Relaxed structures from a DFT study of the aqueous cleavage of the Al-O bond of Al(OH)2(H2O)-OAl(OH)2(H2O) (a cluster model of Al2O3) by OH⁻; 3 further explicit waters, hydrolysis

They can include metastable forms and fragments. Learned potentials proposed many of the starting structures.

The reactants' complex (2 Al, 15 H and 11 O atoms, charge -1, singlet), relaxed in B3LYP-D4 in a continuum of water:
28
pbc="F F F"
O 2.385 -1.642 0.055
Al 1.578 -0.433 -0.934
O 0.404 -1.357 -1.868
O 2.589 0.627 -1.904
O 0.746 0.753 0.153
Al -0.043 2.324 -0.307
O -1.708 1.857 -0.681
O -0.1 3.427 1.054
O 0.889 2.91 -1.669
O -1.554 -2.45 -0.314
O -0.296 -0.284 2.348
O 0.449 -2.854 1.597
O -2.616 -0.123 0.861
H 3.108 -1.343 0.623
H -0.015 -0.901 -2.611
H 2.971 0.273 -2.718
H 1.204 -2.492 1.068
H -2.353 2.56 -0.836
H 0.719 3.877 1.298
H 0.402 0.367 1.018
H 1.566 2.27 -1.963
H -0.879 -2.053 -0.922
H -0.031 -1.228 2.229
H -1.214 -0.245 1.992
H -0.301 -2.84 0.957
H -2.008 -1.675 0.083
H -2.352 0.646 0.278
H -3.539 0.028 1.112

The products' complex (2 Al, 15 H and 11 O atoms, charge -1, singlet), relaxed in B3LYP-D4 in a continuum of water:
28
pbc="F F F"
O 1.68 -0.309 1.036
Al 0.44 -1.312 1.828
O 0.015 -2.64 0.741
O 1.118 -1.835 3.363
O -1.014 -0.308 1.992
Al -0.451 1.683 -1.197
O -0.877 1.994 -2.862
O -1.712 0.677 -0.524
O -0.143 3.072 -0.165
O 1.133 0.733 -1.212
O -1.299 -1.876 -1.507
O 0.956 -1.312 -2.866
O -0.375 2.339 2.498
H 2.145 0.333 1.59
H 0.686 -3.317 0.58
H 0.555 -2.357 3.95
H 1.393 0.319 -0.298
H -0.311 2.582 -3.379
H -1.55 0.357 0.393
H -1.758 -0.66 2.499
H 0.639 3.61 -0.349
H 1.154 -0.016 -1.884
H -1.537 -0.953 -1.242
H -0.841 -2.226 -0.698
H 0.081 -1.587 -2.472
H 0.756 -1.039 -3.774
H -0.614 1.389 2.388
H -0.27 2.656 1.57
